Relaxed structures from a DFT study of these cases:
- bis(ethylcyclopentadienyl)ruthenium adsorbed on a full inhibitor layer of aniline (bound by aniline + OH* → C6H6N* + H2O; 3.6 per nm²) on wurtzite CoO(0001) with 5.7 bridging OH per nm² (a model of cobalt's native oxide)
- the reaction Ru(EtCp)2 → C14H17Ru* + H* (by C-H scission; Ru(EtCp)2 = bis(ethylcyclopentadienyl)ruthenium) at a full inhibitor layer of aniline (bound by aniline + OH* → C6H6N* + H2O; 3.6 per nm²) on wurtzite CoO(0001) with 5.7 bridging OH per nm² (a model of cobalt's native oxide)
- the reaction O-H* + Ru(EtCp)2 → O-Ru(EtCp)* + EtCpH (Ru(EtCp)2 = bis(ethylcyclopentadienyl)ruthenium) at a full inhibitor layer of aniline (bound by aniline + OH* → C6H6N* + H2O; 3.6 per nm²) on wurtzite CoO(0001) with 5.7 bridging OH per nm² (a model of cobalt's native oxide)
- the reaction [C6H5N]H* + Ru(EtCp)2 → [C6H5N]Ru(EtCp)* + EtCpH (Ru(EtCp)2 = bis(ethylcyclopentadienyl)ruthenium) at a full inhibitor layer of aniline (bound by aniline + OH* → C6H6N* + H2O; 3.6 per nm²) on wurtzite CoO(0001) with 5.7 bridging OH per nm² (a model of cobalt's native oxide)
- bis(ethylcyclopentadienyl)ruthenium adsorbed on a full inhibitor layer of aniline (bound by aniline + OH* → C6H6N* + H2O; 3.6 per nm²), less one molecule per cell, on wurtzite CoO(0001) with 5.7 bridging OH per nm² (a model of cobalt's native oxide)
- the reaction Ru(EtCp)2 → C14H17Ru* + H* (by C-H scission, and then H2O leaves to the gas; Ru(EtCp)2 = bis(ethylcyclopentadienyl)ruthenium) at a full inhibitor layer of aniline (bound by aniline + OH* → C6H6N* + H2O; 3.6 per nm²), less one molecule per cell, on wurtzite CoO(0001) with 5.7 bridging OH per nm² (a model of cobalt's native oxide)
- the reaction [C6H6N]* + Ru(EtCp)2 → EtCp* + [C6H6N]Ru(EtCp) (Ru(EtCp)2 = bis(ethylcyclopentadienyl)ruthenium) at a full inhibitor layer of aniline (bound by aniline + OH* → C6H6N* + H2O; 3.6 per nm²), less one molecule per cell, on wurtzite CoO(0001) with 5.7 bridging OH per nm² (a model of cobalt's native oxide)
- the reaction O-H* + Ru(EtCp)2 → O-Ru(EtCp)* + EtCpH (Ru(EtCp)2 = bis(ethylcyclopentadienyl)ruthenium) at a full inhibitor layer of aniline (bound by aniline + OH* → C6H6N* + H2O; 3.6 per nm²), less one molecule per cell, on wurtzite CoO(0001) with 5.7 bridging OH per nm² (a model of cobalt's native oxide)

They can include metastable forms and reference structures, such as a clean host or a free molecule. Learned potentials proposed many of the starting structures, and made any amorphous part.

A slab (C44Co48H59N5O51Ru), relaxed in r2SCAN+rVV10 with the first 40 atoms held:
208
Lattice="12.7368 0 0 -6.3684 11.0304 0 0 0 30" pbc="T T F"
H 1.754 0.906 6
H 8.122 0.905 6.001
H 0.161 3.662 6
H 6.529 3.664 6.001
H -1.429 6.42 6.001
H 4.937 6.42 6
H -3.023 9.176 6.001
H 3.343 9.177 6.001
O 1.616 0.841 6.953
O 7.983 0.842 6.953
O 4.662 0.851 7.036
O 11.029 0.853 7.035
O 0.023 3.599 6.952
O 3.07 3.609 7.035
O 6.391 3.6 6.953
O 9.437 3.61 7.036
O -1.568 6.356 6.953
O 1.477 6.366 7.035
O 4.799 6.357 6.953
O 7.845 6.368 7.035
O -3.161 9.113 6.953
O -0.115 9.124 7.035
O 3.206 9.114 6.953
O 6.253 9.125 7.036
Co -0.131 1.685 7.573
Co 6.237 1.686 7.574
Co -1.722 4.443 7.574
Co 4.645 4.444 7.575
Co -3.314 7.199 7.574
Co 3.053 7.201 7.575
Co -4.906 9.958 7.574
Co 1.461 9.959 7.574
Co 3.227 1.888 7.74
Co 9.595 1.89 7.74
Co 1.635 4.645 7.739
Co 8.002 4.647 7.74
Co 0.044 7.403 7.741
Co 6.411 7.405 7.74
Co -1.549 10.16 7.74
Co 4.818 10.162 7.739
O -0.076 1.844 9.539
O 6.361 1.892 9.502
O 4.699 4.522 9.54
O -3.185 7.358 9.531
O 3.22 7.357 9.481
O 1.498 10.049 9.523
O -4.78 10.152 9.518
O -1.657 4.576 9.566
O 3.161 1.831 9.696
O 9.508 1.854 9.674
O 1.559 4.55 9.695
O 7.956 4.614 9.699
O -0.034 7.341 9.701
O 6.37 7.398 9.682
O -1.563 10.095 9.7
O 4.784 10.153 9.668
Co 7.902 0.877 10.129
Co 4.768 6.38 10.119
Co 3.153 9.206 10.103
Co 1.501 0.938 10.223
Co 6.324 3.693 10.24
Co 1.629 6.443 10.181
Co -3.225 9.198 10.203
Co 4.811 0.945 10.254
Co -0.081 3.648 10.268
Co -1.653 6.404 10.276
Co 7.977 6.475 10.306
Co 6.388 9.269 10.32
Co 11.092 0.958 10.381
Co 3.146 3.657 10.402
Co 9.519 3.666 10.408
Co -0.007 9.164 10.44
O 7.856 0.671 12.025
O 4.868 6.243 12.044
O 3.197 9.108 11.997
O 1.809 6.493 12.102
O -3.218 9.175 12.132
O 1.49 1.014 12.173
O 4.908 1.005 12.196
O -0.035 3.634 12.241
O 6.385 3.695 12.187
O -1.601 6.365 12.248
O 10.97 0.933 12.294
O 7.935 6.545 12.265
O 6.428 9.368 12.265
O 3.063 3.638 12.422
O 9.428 3.58 12.381
O -0.07 9.07 12.47
Co 3.406 7.361 12.689
Co 6.279 7.445 12.703
Co 3.181 1.737 12.804
Co 6.545 1.858 12.811
Co -1.674 4.513 12.775
Co 4.773 4.523 12.849
Co 1.65 9.953 12.816
Co -1.687 10.153 12.834
Co 1.48 4.715 12.889
Co 7.913 4.71 12.95
Co 0.102 7.149 12.866
Co -3.167 7.407 12.945
Co -4.708 10.249 12.949
Co -0.109 1.797 12.97
Co 4.697 10.081 13.003
Co 9.257 1.624 13.086
O 3.287 0.102 14.032
O 4.786 8.118 13.961
O 3.068 10.665 14.091
H 7.487 8.577 14.307
N 0.748 5.892 14.385
H 5.833 0.114 14.505
N 7.677 2.014 14.483
H -1.039 3.86 14.481
H 5.556 3.31 14.66
N -0.592 1.379 14.778
N 7.553 5.08 14.85
H 1.543 6.399 14.773
N -2.824 7.679 14.812
H 11.199 1.017 14.875
H 7.832 2.937 14.897
H 4.841 7.87 14.892
H 3.14 0.038 14.983
C 5.255 4.308 14.982
H 2.915 10.647 15.042
H 1.852 2.233 15.203
H 3.194 3.753 15.232
C -1.156 4.645 15.245
H 8.183 5.779 15.243
C 6.53 0.04 15.337
H -2.046 7.227 15.279
C -4.87 8.868 15.289
C 6.307 5.218 15.35
C -0.14 5.599 15.416
C 7.48 1.057 15.493
C 3.95 4.491 15.475
C -3.615 8.354 15.692
H 6.054 9.877 15.814
C -0.052 1.662 16.004
C 1.268 2.138 16.117
H 9.859 3.686 16.069
H -0.71 9.262 16.07
C -2.11 4.433 16.236
C 7.012 9.517 16.174
C 0.039 10.027 16.245
C 3.628 5.557 16.295
C 5.962 6.24 16.277
C -0.077 6.277 16.645
H 6.746 6.893 16.644
C 8.26 1.024 16.659
H 2.623 5.668 16.684
C 4.665 6.406 16.714
H 8.976 1.818 16.83
H 0.703 7.017 16.795
C -3.266 8.559 17.048
H 10.946 1.112 17.146
C -0.781 1.506 17.2
C 1.815 2.459 17.349
H 2.838 2.82 17.403
H 7.964 4.342 17.434
C -2.055 5.134 17.432
H 4.447 7.209 17.412
H -2.314 8.185 17.402
C 0.853 9.989 17.371
C -5.365 9.683 17.504
C -1.006 6.026 17.64
C 1.761 11.026 17.581
H 5.351 3.795 17.727
C -4.127 9.195 17.923
H 0.76 9.187 18.095
H 4.368 0.8 18.246
C 7.534 3.745 18.224
H -2.794 4.977 18.207
H 6.718 10.198 18.193
C -0.234 1.843 18.426
C 6.145 3.449 18.372
H 8.746 0.005 18.474
C 1.069 2.325 18.518
H -0.927 6.551 18.586
H -3.828 9.317 18.957
H 3.622 5.065 19.22
C 4.384 0.702 19.333
H -0.83 1.719 19.325
C 8.235 3.106 19.295
H 5.659 7.107 19.37
H 1.497 2.584 19.479
C 5.973 2.633 19.534
H 9.303 3.126 19.463
H 3.409 0.325 19.647
H 3.235 6.741 19.603
H -1.222 10.991 19.584
H 3.872 2.746 19.787
H 8.275 7.083 19.945
C 4.683 2.044 20.002
C 3.189 5.717 19.982
C 7.272 2.421 20.1
Ru 6.841 4.553 20.118
H 2.136 5.455 20.1
C 6.107 6.598 20.21
C 7.503 6.589 20.516
H 7.482 1.844 20.989
H 4.71 1.921 21.09
C 5.417 5.812 21.191
C 3.941 5.582 21.301
H 3.777 4.584 21.72
C 7.688 5.797 21.69
H 3.524 6.289 22.029
C 6.406 5.322 22.104
H 8.63 5.587 22.176
H 6.209 4.689 22.957

A slab (C44Co48H59N5O51Ru), relaxed in r2SCAN+rVV10 with the first 40 atoms held:
208
Lattice="12.7368 0 0 -6.3684 11.0304 0 0 0 30" pbc="T T F"
H 1.754 0.906 6
H 8.122 0.905 6.001
H 0.161 3.662 6
H 6.529 3.664 6.001
H -1.429 6.42 6.001
H 4.937 6.42 6
H -3.023 9.176 6.001
H 3.343 9.177 6.001
O 1.616 0.841 6.953
O 7.983 0.842 6.953
O 4.662 0.851 7.036
O 11.029 0.853 7.035
O 0.023 3.599 6.952
O 3.07 3.609 7.035
O 6.391 3.6 6.953
O 9.437 3.61 7.036
O -1.568 6.356 6.953
O 1.477 6.366 7.035
O 4.799 6.357 6.953
O 7.845 6.368 7.035
O -3.161 9.113 6.953
O -0.115 9.124 7.035
O 3.206 9.114 6.953
O 6.253 9.125 7.036
Co -0.131 1.685 7.573
Co 6.237 1.686 7.574
Co -1.722 4.443 7.574
Co 4.645 4.444 7.575
Co -3.314 7.199 7.574
Co 3.053 7.201 7.575
Co -4.906 9.958 7.574
Co 1.461 9.959 7.574
Co 3.227 1.888 7.74
Co 9.595 1.89 7.74
Co 1.635 4.645 7.739
Co 8.002 4.647 7.74
Co 0.044 7.403 7.741
Co 6.411 7.405 7.74
Co -1.549 10.16 7.74
Co 4.818 10.162 7.739
O -0.069 1.841 9.54
O 6.362 1.892 9.502
O 4.699 4.521 9.54
O -3.183 7.36 9.531
O 3.22 7.359 9.48
O 1.498 10.05 9.523
O -4.781 10.15 9.52
O -1.655 4.574 9.564
O 3.157 1.827 9.697
O 9.508 1.856 9.674
O 1.56 4.55 9.694
O 7.956 4.614 9.699
O -0.03 7.342 9.7
O 6.37 7.401 9.682
O -1.564 10.092 9.701
O 4.786 10.152 9.668
Co 7.903 0.878 10.131
Co 4.768 6.38 10.114
Co 3.153 9.207 10.103
Co 1.502 0.931 10.239
Co 4.81 0.943 10.248
Co 6.325 3.693 10.239
Co 1.632 6.442 10.18
Co -3.229 9.2 10.209
Co -0.079 3.645 10.266
Co -1.649 6.403 10.269
Co 7.979 6.476 10.301
Co 6.39 9.271 10.329
Co 11.095 0.958 10.375
Co 3.145 3.653 10.401
Co 9.519 3.667 10.407
Co -0.007 9.165 10.441
O 7.857 0.673 12.028
O 4.867 6.242 12.038
O 3.197 9.108 11.998
O 1.813 6.488 12.102
O -3.223 9.176 12.138
O 1.491 0.99 12.192
O 4.91 1.003 12.19
O -0.033 3.629 12.238
O 6.385 3.697 12.185
O -1.59 6.361 12.239
O 10.967 0.935 12.286
O 7.935 6.548 12.261
O 6.428 9.369 12.274
O 3.062 3.631 12.421
O 9.427 3.587 12.38
O -0.066 9.069 12.47
Co 3.407 7.361 12.689
Co 6.275 7.447 12.694
Co 3.181 1.729 12.803
Co 6.543 1.86 12.809
Co -1.67 4.512 12.775
Co 4.769 4.523 12.841
Co 1.654 9.955 12.821
Co -1.687 10.153 12.83
Co 1.48 4.71 12.888
Co 7.91 4.715 12.95
Co 0.108 7.148 12.863
Co -3.157 7.398 12.93
Co -0.111 1.792 12.967
Co 4.697 10.085 12.997
Co -4.708 10.229 13.005
Co 9.259 1.633 13.08
O 3.307 0.106 14.041
O 4.785 8.111 13.964
O 3.078 10.674 14.09
H 7.485 8.447 14.333
N 0.749 5.886 14.384
H 5.926 0.051 14.464
N 7.675 2.033 14.481
H -1.054 3.865 14.487
H 5.548 3.328 14.65
N -0.62 1.413 14.775
N 7.541 5.1 14.847
H 1.546 6.39 14.774
N -2.779 7.695 14.787
H 11.167 1.063 14.877
H 7.827 2.956 14.892
H 4.832 7.854 14.893
H 3.196 0.05 14.997
C 5.246 4.325 14.977
H 2.933 10.641 15.042
H 1.849 2.193 15.177
H 3.184 3.768 15.222
C -1.174 4.663 15.238
H 8.175 5.792 15.245
C 6.606 0.012 15.313
H -1.982 7.277 15.254
C -4.833 8.864 15.25
C 6.298 5.233 15.351
C -0.148 5.607 15.411
C 7.501 1.074 15.489
C 3.94 4.503 15.473
C -3.547 8.419 15.645
H 6.079 9.857 15.779
C -0.07 1.698 15.995
H -0.544 9.183 16.01
C 1.267 2.126 16.095
H 9.819 3.735 16.055
C 7.067 9.561 16.119
C -2.141 4.474 16.22
C 0.154 9.988 16.21
C 3.619 5.559 16.305
C 5.952 6.246 16.289
C -0.089 6.295 16.634
C 8.258 1.076 16.671
H 2.615 5.664 16.696
C 4.657 6.402 16.736
H 6.735 6.904 16.653
H 0.702 7.023 16.787
H 8.923 1.908 16.865
C -3.144 8.752 16.961
H 10.909 1.243 17.149
C -0.799 1.586 17.196
C 1.839 2.42 17.322
H -2.171 8.428 17.307
H 2.877 2.734 17.363
C -2.091 5.188 17.408
H 4.441 7.194 17.448
C -5.252 9.864 17.406
C 0.95 9.981 17.35
C 8.167 0.033 17.582
C -1.035 6.07 17.621
H 5.333 3.658 17.655
H 7.835 4.628 17.68
C -3.981 9.451 17.81
H 0.893 9.166 18.063
H -5.887 10.426 18.074
H -2.835 5.039 18.178
C 6.129 3.332 18.309
C 7.459 3.849 18.325
C -0.227 1.901 18.417
H 8.771 0.067 18.482
C 1.1 2.314 18.498
H -0.961 6.604 18.562
H 4.77 0.694 18.761
H -3.639 9.685 18.813
H 3.373 4.736 18.994
H -0.823 1.811 19.32
C 6.017 2.315 19.307
C 8.184 3.156 19.346
H 3.914 2.082 19.391
C 4.807 1.468 19.541
H 1.548 2.547 19.456
H 9.218 3.313 19.617
H 2.926 6.335 19.586
H 1.781 4.999 19.715
C 2.837 5.263 19.785
H 5.259 6.798 19.752
C 7.293 2.215 19.951
Ru 6.533 4.231 20.254
C 5.627 6.185 20.56
H 7.768 6.824 20.706
H 7.543 1.545 20.76
C 4.756 0.809 20.912
H 5.581 0.107 21.047
H 3.825 0.254 21.041
C 6.963 6.2 21.066
C 3.411 4.909 21.15
C 4.871 5.21 21.29
H 3.249 3.846 21.359
H 4.822 1.558 21.703
H 2.864 5.456 21.929
C 7.046 5.233 22.114
C 5.76 4.625 22.249
H 7.926 4.994 22.692
H 5.496 3.85 22.954

A slab (C44Co48H59N5O51Ru), relaxed in r2SCAN+rVV10 with the first 40 atoms held:
208
Lattice="12.7368 0 0 -6.3684 11.0304 0 0 0 30" pbc="T T F"
H 1.754 0.906 6
H 8.122 0.905 6.001
H 0.161 3.662 6
H 6.529 3.664 6.001
H -1.429 6.42 6.001
H 4.937 6.42 6
H -3.023 9.176 6.001
H 3.343 9.177 6.001
O 1.616 0.841 6.953
O 7.983 0.842 6.953
O 4.662 0.851 7.036
O 11.029 0.853 7.035
O 0.023 3.599 6.952
O 3.07 3.609 7.035
O 6.391 3.6 6.953
O 9.437 3.61 7.036
O -1.568 6.356 6.953
O 1.477 6.366 7.035
O 4.799 6.357 6.953
O 7.845 6.368 7.035
O -3.161 9.113 6.953
O -0.115 9.124 7.035
O 3.206 9.114 6.953
O 6.253 9.125 7.036
Co -0.131 1.685 7.573
Co 6.237 1.686 7.574
Co -1.722 4.443 7.574
Co 4.645 4.444 7.575
Co -3.314 7.199 7.574
Co 3.053 7.201 7.575
Co -4.906 9.958 7.574
Co 1.461 9.959 7.574
Co 3.227 1.888 7.74
Co 9.595 1.89 7.74
Co 1.635 4.645 7.739
Co 8.002 4.647 7.74
Co 0.044 7.403 7.741
Co 6.411 7.405 7.74
Co -1.549 10.16 7.74
Co 4.818 10.162 7.739
O -0.108 1.862 9.528
O 6.326 1.872 9.516
O 4.702 4.544 9.546
O -3.191 7.363 9.521
O 3.237 7.351 9.486
O 1.509 10.041 9.525
O -4.789 10.182 9.504
O -1.665 4.565 9.558
O 3.207 1.831 9.701
O 9.48 1.848 9.669
O 1.558 4.545 9.704
O 7.93 4.628 9.708
O 0.004 7.339 9.697
O 6.392 7.409 9.69
O -1.525 10.093 9.694
O 4.787 10.161 9.669
Co 7.878 0.868 10.134
Co 4.79 6.395 10.148
Co -3.207 9.226 10.122
Co 3.16 9.202 10.113
Co 1.501 0.987 10.156
Co 6.308 3.674 10.246
Co -1.635 6.41 10.209
Co 1.656 6.437 10.206
Co -0.089 3.65 10.279
Co 7.986 6.486 10.341
Co 6.39 9.282 10.315
Co 4.814 0.908 10.352
Co 11.069 0.966 10.381
Co 3.156 3.657 10.401
Co 9.499 3.663 10.383
Co 0.009 9.159 10.468
O 7.824 0.662 12.031
O 3.222 9.118 12.007
O -3.271 9.242 12.035
O 1.47 1.14 12.087
O 4.949 6.292 12.077
O 1.87 6.476 12.137
O 6.345 3.641 12.201
O -1.581 6.35 12.161
O 4.875 0.862 12.298
O 10.943 0.972 12.288
O -0.051 3.646 12.261
O 7.998 6.567 12.321
O 6.429 9.39 12.269
O 9.381 3.563 12.353
O 3.089 3.651 12.433
O -0.05 9.013 12.476
Co -1.709 4.486 12.717
Co 3.456 7.385 12.717
Co -4.716 10.342 12.729
Co 3.185 1.742 12.797
Co 4.781 4.561 12.848
Co -3.082 7.494 12.804
Co 6.352 7.498 12.781
Co 1.647 9.936 12.802
Co 6.48 1.786 12.857
Co 1.487 4.704 12.869
Co 7.866 4.693 12.903
Co 0.132 7.098 12.854
Co -0.132 1.819 12.979
Co 4.711 10.123 13.037
Co 9.213 1.636 13.081
Co -1.749 9.98 13.135
O 3.079 0.117 14.015
O 4.832 8.179 13.99
O 3.055 10.704 14.076
H -2.043 5.528 14.312
N 0.635 5.852 14.398
N 7.59 2.02 14.506
N -2.189 8.245 14.454
H -1.308 7.767 14.645
H -0.33 10.907 14.618
N -0.52 1.143 14.73
H 5.356 3.444 14.725
N 7.522 5.077 14.807
H 11.238 0.896 14.852
H 7.725 2.961 14.877
H 1.472 6.205 14.861
H 4.844 7.977 14.932
H -4.656 9.235 14.858
H 2.847 0.133 14.953
C 5.167 4.473 15.044
H 2.908 10.653 15.027
C -1.528 4.945 15.09
H 1.893 2.112 15.181
H 8.178 5.757 15.189
C -0.172 5.216 15.349
H 3.063 4.141 15.371
C 6.308 5.29 15.355
C 0.378 10.967 15.445
C 7.537 1.09 15.551
C 3.902 4.802 15.576
C -2.878 8.315 15.673
H 9.376 4.088 15.786
C -4.153 8.896 15.761
C 0.102 1.206 15.947
C -2.317 4.262 16.016
C 1.409 1.717 16.073
H -0.153 9.053 16.233
C 6.107 6.342 16.287
C 3.725 5.924 16.367
C 0.469 9.929 16.361
C 0.334 4.803 16.591
H 6.971 6.91 16.61
C 8.339 1.208 16.699
H 8.941 2.099 16.828
H 1.378 4.958 16.825
H 2.757 6.206 16.755
C 4.857 6.655 16.762
H -1.378 7.275 16.824
C -2.33 7.798 16.862
C -4.792 9.053 16.981
H 6.981 9.546 17.008
H 11.187 0.399 17.069
C 12.203 0.779 17.133
C -1.792 3.864 17.232
C 2.049 1.776 17.3
H 3.055 2.18 17.354
C -0.466 4.163 17.52
H 4.745 7.484 17.455
C 1.323 10.033 17.453
C 8.41 0.183 17.632
H 5.586 3.918 17.778
H 5.076 0.675 17.89
H 10.331 3.342 17.953
H 8.108 4.863 18.018
C -2.988 7.928 18.077
C -4.213 8.584 18.154
H 1.388 9.23 18.177
C 0.106 0.854 18.358
H 9.044 0.309 18.503
C 1.408 1.343 18.459
C 6.316 3.601 18.509
H -0.032 3.848 18.461
C 7.65 4.1 18.633
C 4.898 0.496 18.954
H 3.48 4.722 19.041
H -2.531 7.517 18.971
H -2.406 10.972 19.049
H -4.716 8.72 19.103
H 12.322 0.521 19.251
H -0.656 10.895 19.313
H 1.908 1.389 19.419
H 3.992 2.408 19.415
C 6.095 2.624 19.533
H 2.858 6.312 19.476
C 4.855 1.813 19.729
C 8.266 3.427 19.735
H 1.828 4.893 19.66
C 2.853 5.257 19.758
H 5.162 7.016 19.793
H 9.268 3.593 20.102
C 7.309 2.518 20.285
Ru 6.548 4.548 20.457
C 5.526 6.46 20.643
H 4.72 1.612 20.797
H 7.624 7.221 20.865
H 7.463 1.869 21.136
C 3.366 5.061 21.179
C 6.834 6.571 21.21
C 4.793 5.469 21.377
H 3.262 4.01 21.469
H 2.735 5.63 21.873
C 6.921 5.65 22.298
C 5.666 4.974 22.398
H 7.786 5.484 22.922
H 5.415 4.205 23.115

A slab (C30Co48H41N5O51), relaxed in r2SCAN+rVV10 with the first 40 atoms held:
175
Lattice="12.7368 0 0 -6.3684 11.0304 0 0 0 27.5" pbc="T T F"
H 1.754 0.906 6
H 8.122 0.905 6.001
H 0.161 3.662 6
H 6.529 3.664 6.001
H -1.429 6.42 6.001
H 4.937 6.42 6
H -3.023 9.176 6.001
H 3.343 9.177 6.001
O 1.616 0.841 6.953
O 7.983 0.842 6.953
O 4.662 0.851 7.036
O 11.029 0.853 7.035
O 0.023 3.599 6.952
O 3.07 3.609 7.035
O 6.391 3.6 6.953
O 9.437 3.61 7.036
O -1.568 6.356 6.953
O 1.477 6.366 7.035
O 4.799 6.357 6.953
O 7.845 6.368 7.035
O -3.161 9.113 6.953
O -0.115 9.124 7.035
O 3.206 9.114 6.953
O 6.253 9.125 7.036
Co -0.131 1.685 7.573
Co 6.237 1.686 7.574
Co -1.722 4.443 7.574
Co 4.645 4.444 7.574
Co -3.314 7.199 7.574
Co 3.053 7.201 7.574
Co -4.906 9.958 7.574
Co 1.461 9.959 7.574
Co 3.227 1.888 7.74
Co 9.595 1.89 7.74
Co 1.635 4.645 7.739
Co 8.002 4.647 7.74
Co 0.044 7.403 7.741
Co 6.411 7.405 7.739
Co -1.549 10.16 7.74
Co 4.818 10.162 7.739
O -0.06 1.836 9.543
O 6.356 1.892 9.499
O 4.694 4.515 9.542
O 3.218 7.349 9.481
O -3.18 7.375 9.53
O 1.501 10.047 9.524
O -4.783 10.151 9.523
O -1.655 4.573 9.561
O 3.15 1.825 9.701
O 9.511 1.86 9.671
O 1.562 4.552 9.694
O 7.947 4.614 9.697
O -0.022 7.348 9.701
O 6.359 7.407 9.68
O -1.563 10.093 9.7
O 4.79 10.154 9.666
Co 7.902 0.883 10.112
Co 4.767 6.373 10.117
Co 3.16 9.201 10.089
Co 4.806 0.943 10.249
Co 6.319 3.689 10.247
Co 1.631 6.439 10.193
Co -3.23 9.213 10.226
Co 1.504 0.924 10.266
Co -0.076 3.644 10.261
Co -1.645 6.406 10.25
Co 7.975 6.483 10.275
Co 6.392 9.277 10.341
Co 11.097 0.961 10.372
Co 3.14 3.649 10.41
Co 9.516 3.672 10.403
Co -0.01 9.169 10.445
O 7.867 0.678 12.008
O 4.869 6.228 12.043
O 3.23 9.088 11.986
O 1.809 6.485 12.118
O 1.494 0.96 12.226
O 4.904 1.001 12.189
O -0.031 3.625 12.229
O 6.373 3.667 12.195
O -1.576 6.361 12.216
O 7.933 6.562 12.233
O -3.214 9.213 12.154
O 10.955 0.932 12.28
O 6.425 9.374 12.284
O 3.048 3.63 12.433
O 9.408 3.6 12.372
O -0.059 9.083 12.485
Co 3.411 7.342 12.697
Co 6.267 7.454 12.68
Co 1.682 9.946 12.745
Co 3.175 1.73 12.821
Co 6.537 1.817 12.82
Co -1.677 4.514 12.764
Co 4.762 4.506 12.845
Co 1.467 4.711 12.909
Co 7.885 4.734 12.916
Co 0.108 7.155 12.867
Co -3.15 7.404 12.868
Co -1.677 10.176 12.884
Co -0.114 1.782 12.96
Co 4.695 10.088 12.998
Co 9.251 1.641 13.081
Co -4.708 10.207 13.089
O 4.778 8.103 13.974
O 3.357 0.152 14.08
O 3.049 10.695 14.077
H -1.003 3.799 14.409
N 0.712 5.883 14.41
H 7.459 8.259 14.386
N 7.68 2.099 14.466
H 7.773 3.086 14.72
H 5.499 3.358 14.655
N -2.73 7.753 14.704
H 0.325 10.639 14.702
H 11.108 1.059 14.822
N -0.692 1.45 14.756
N 7.493 5.156 14.804
H 1.484 6.377 14.856
H 4.833 7.826 14.896
H 3.283 0.1 15.04
C 5.21 4.35 15.01
H 2.848 10.617 15.016
C -1.252 4.631 15.088
C -4.803 8.888 15.141
H 8.139 5.834 15.204
H -1.887 7.428 15.164
H 1.731 2.294 15.269
H 3.164 3.776 15.316
C 6.268 5.261 15.357
C -0.265 5.597 15.359
C -3.467 8.557 15.504
C 6.977 0.071 15.646
C 3.923 4.512 15.555
C 7.464 1.388 15.651
H 9.725 3.628 15.746
H 6.092 9.848 15.696
C -0.219 1.787 15.994
C -2.305 4.417 15.971
C 7.124 9.665 15.98
C 1.097 2.258 16.154
C 5.947 6.264 16.315
C 3.622 5.557 16.409
C -0.346 6.284 16.581
H 6.736 6.931 16.648
C -2.981 9.109 16.713
H 2.628 5.655 16.828
C 4.667 6.404 16.813
H 0.426 7.007 16.828
H 0.129 9.351 16.765
C 0.482 10.374 16.82
C 7.727 1.967 16.905
H 8.047 3.003 16.946
H -1.964 8.89 17.012
H 10.691 1.349 17.056
C -2.413 5.155 17.139
C 11.717 1.695 17.152
C -5.11 10.185 17.158
C 1.588 2.613 17.399
H 2.613 2.956 17.493
C -1.402 6.059 17.454
H 4.473 7.187 17.539
C -3.787 9.898 17.51
H 9.501 4.991 17.824
H -5.721 10.809 17.794
C 0.788 10.948 18.049
C 7.575 1.244 18.079
C -0.525 2.062 18.392
H -1.441 6.605 18.39
H -3.382 10.307 18.43
C 0.783 2.523 18.532
H 7.788 1.724 19.027
H 0.686 10.38 18.965
H 11.568 1.989 19.262
H 1.168 2.805 19.504
